Relaxed structures: Fm-3m TbTe(100) on P63/mmc V2AlC(10-10)

6 cells of TbTe(100) on 3 of V2AlC(10-10), with [011] along [1-210]; the film is strained by +0.5% and −0.6% in the plane and +0.2% along its normal. The learned potential PET-MAD placed the film on the substrate, for up to three pairs of terminations. DFT then relaxed up to 6 Å on each side of the interface, with the rest of the substrate held and the rest of the film rigid, and the same atoms of each slab alone.

The interface (30 Al, 30 C, 24 Tb, 24 Te and 60 V atoms), relaxed in r2SCAN+rVV10:
168
Lattice="8.6392 0 0 0 13.0966 0 0 0 38.4" pbc="T T F"
Al 0.002 9.816 7.08
Al 2.881 9.816 7.08
Al 5.761 9.816 7.08
V 1.446 7.647 7.893
V 4.325 7.647 7.893
V 7.205 7.647 7.893
V 1.446 11.99 7.895
V 4.326 11.99 7.895
V 7.205 11.99 7.895
C 0.004 0.123 8.406
C 2.884 0.123 8.406
C 5.763 0.123 8.406
C 0.003 6.417 8.408
C 2.883 6.417 8.408
C 5.763 6.417 8.408
V 1.443 1.114 9.345
V 4.323 1.114 9.345
V 7.203 1.114 9.345
V 1.443 5.427 9.349
V 4.323 5.427 9.349
V 7.203 5.427 9.349
Al 1.44 9.821 9.409
Al 4.32 9.821 9.409
Al 7.2 9.821 9.409
Al 0.003 3.272 10.148
Al 2.883 3.272 10.148
Al 5.763 3.272 10.148
V 0.002 7.655 10.157
V 2.882 7.655 10.157
V 5.762 7.655 10.157
V 0.003 11.988 10.159
V 2.883 11.988 10.159
V 5.763 11.988 10.159
C 1.441 0.045 10.996
C 4.321 0.045 10.996
C 7.2 0.045 10.996
C 1.441 6.504 10.997
C 4.321 6.504 10.997
C 7.2 6.504 10.997
V 0 1.147 11.84
V 2.88 1.147 11.84
V 5.76 1.147 11.84
V 0.001 5.403 11.839
V 2.881 5.403 11.839
V 5.761 5.403 11.839
Al 0 9.82 11.83
Al 2.88 9.82 11.83
Al 5.76 9.82 11.83
Al 1.441 3.274 12.636
Al 4.321 3.274 12.636
Al 7.2 3.274 12.636
V 1.44 7.665 12.624
V 4.32 7.665 12.624
V 7.2 7.665 12.624
V 1.441 11.982 12.623
V 4.321 11.982 12.623
V 7.201 11.982 12.623
C 0 0 13.469
C 2.88 0 13.469
C 5.76 0 13.469
C 0 6.548 13.469
C 2.88 6.548 13.469
C 5.76 6.548 13.469
V 1.435 1.105 14.328
V 4.325 1.105 14.328
V 7.199 1.104 14.345
V 1.438 5.437 14.309
V 4.322 5.437 14.309
V 7.199 5.442 14.331
Al 1.432 9.833 14.343
Al 4.329 9.833 14.343
Al 7.2 9.833 14.338
Al 0.022 3.274 15.022
Al 2.88 3.278 15.01
Al 5.739 3.274 15.022
V 2.88 7.706 15.084
V 5.766 7.697 15.114
V 8.633 7.698 15.113
V 2.88 11.962 15.118
V 5.763 11.965 15.145
V 8.636 11.965 15.145
C 1.436 6.584 15.94
C 4.325 6.584 15.94
C 7.2 6.603 15.991
C 1.435 13.055 15.979
C 4.326 13.055 15.979
C 7.2 13.054 16.015
V 2.88 1.113 16.74
V 0.003 1.103 16.826
V 5.757 1.104 16.826
V 0.005 5.464 16.821
V 2.88 5.469 16.759
V 5.755 5.464 16.822
Al 2.881 9.859 16.88
Al 5.768 9.841 16.957
Al 8.632 9.841 16.956
Al 7.201 3.288 17.242
Al 1.5 3.301 17.316
Al 4.26 3.301 17.315
V 1.445 7.683 17.537
V 4.316 7.683 17.538
V 7.2 7.678 17.659
V 1.438 12.034 17.674
V 4.322 12.034 17.675
V 7.2 12.037 17.74
C 0.033 6.667 18.547
C 5.73 6.668 18.548
C 2.88 6.782 18.513
C 2.88 13.04 18.533
C 0.03 13.041 18.676
C 5.731 13.04 18.677
V 1.515 1.234 19.111
V 4.247 1.232 19.112
V 7.2 1.15 19.218
V 1.524 5.48 19.167
V 4.239 5.482 19.168
V 7.201 5.564 19.302
Al 5.781 3.366 19.376
Al 8.619 3.366 19.38
Al 2.882 3.393 19.624
Tb 0.604 8.306 20.247
Tb 5.168 8.31 20.246
Tb 0.523 12.483 21.09
Tb 5.249 12.486 21.097
Te 2.886 10.375 21.473
Te 2.884 1.462 21.64
Te 2.888 6.365 21.606
Te 7.205 10.205 21.658
Te 7.208 1.671 21.895
Te 7.204 6.309 21.881
Tb 0.765 4.018 22.025
Tb 5.008 4.013 22.024
Tb 2.888 5.969 24.64
Tb 2.889 10.35 24.621
Tb 2.889 1.72 24.692
Tb 7.209 1.701 24.792
Tb 7.209 6 24.794
Tb 7.208 10.358 24.753
Te 0.741 12.554 24.811
Te 5.037 12.554 24.809
Te 0.744 8.198 24.985
Te 5.034 8.198 24.986
Te 0.734 3.847 25.082
Te 5.045 3.847 25.082
Te 2.891 1.666 27.784
Te 7.211 1.666 27.784
Te 2.891 6.032 27.784
Te 7.211 6.032 27.784
Te 2.891 10.397 27.784
Te 7.211 10.397 27.784
Tb 0.731 3.846 28.247
Tb 5.05 3.846 28.247
Tb 0.731 8.212 28.247
Tb 5.05 8.212 28.247
Tb 0.731 12.577 28.247
Tb 5.05 12.577 28.247
Tb 2.889 1.668 30.723
Tb 7.209 1.668 30.723
Tb 2.889 6.034 30.723
Tb 7.209 6.034 30.723
Tb 2.889 10.399 30.723
Tb 7.209 10.399 30.723
Te 0.73 3.85 31.355
Te 5.05 3.85 31.355
Te 0.73 8.216 31.355
Te 5.05 8.216 31.355
Te 0.73 12.581 31.355
Te 5.05 12.581 31.355

The strained slab of Fm-3m TbTe(100) alone (24 Tb and 24 Te atoms), relaxed in r2SCAN+rVV10:
48
Lattice="8.6392 0 0 0 13.0966 0 0 0 23.04" pbc="T T F"
Te 2.902 1.659 6.508
Te 7.221 1.657 6.506
Te 2.903 6.022 6.508
Te 7.22 6.024 6.505
Te 2.901 10.388 6.506
Te 7.222 10.389 6.505
Tb 0.74 3.842 7.234
Tb 5.063 3.839 7.233
Tb 0.741 8.204 7.233
Tb 5.062 8.209 7.233
Tb 0.742 12.572 7.233
Tb 5.061 12.57 7.233
Tb 2.901 1.657 9.625
Tb 7.221 1.659 9.623
Tb 2.9 6.025 9.625
Tb 7.223 6.023 9.623
Tb 2.904 10.389 9.624
Tb 7.22 10.389 9.622
Te 0.742 3.84 10.239
Te 5.06 3.841 10.238
Te 0.741 8.208 10.239
Te 5.062 8.205 10.238
Te 0.741 12.571 10.238
Te 5.062 12.572 10.238
Te 2.901 1.661 12.923
Te 7.22 1.661 12.923
Te 2.901 6.026 12.923
Te 7.22 6.026 12.923
Te 2.901 10.392 12.923
Te 7.22 10.392 12.923
Tb 0.74 3.841 13.386
Tb 5.059 3.841 13.386
Tb 0.74 8.206 13.386
Tb 5.059 8.206 13.386
Tb 0.74 12.572 13.386
Tb 5.059 12.572 13.386
Tb 2.898 1.663 15.862
Tb 7.218 1.663 15.862
Tb 2.898 6.028 15.862
Tb 7.218 6.028 15.862
Tb 2.898 10.394 15.862
Tb 7.218 10.394 15.862
Te 0.739 3.845 16.494
Te 5.059 3.845 16.494
Te 0.739 8.21 16.494
Te 5.059 8.21 16.494
Te 0.739 12.576 16.494
Te 5.059 12.576 16.494
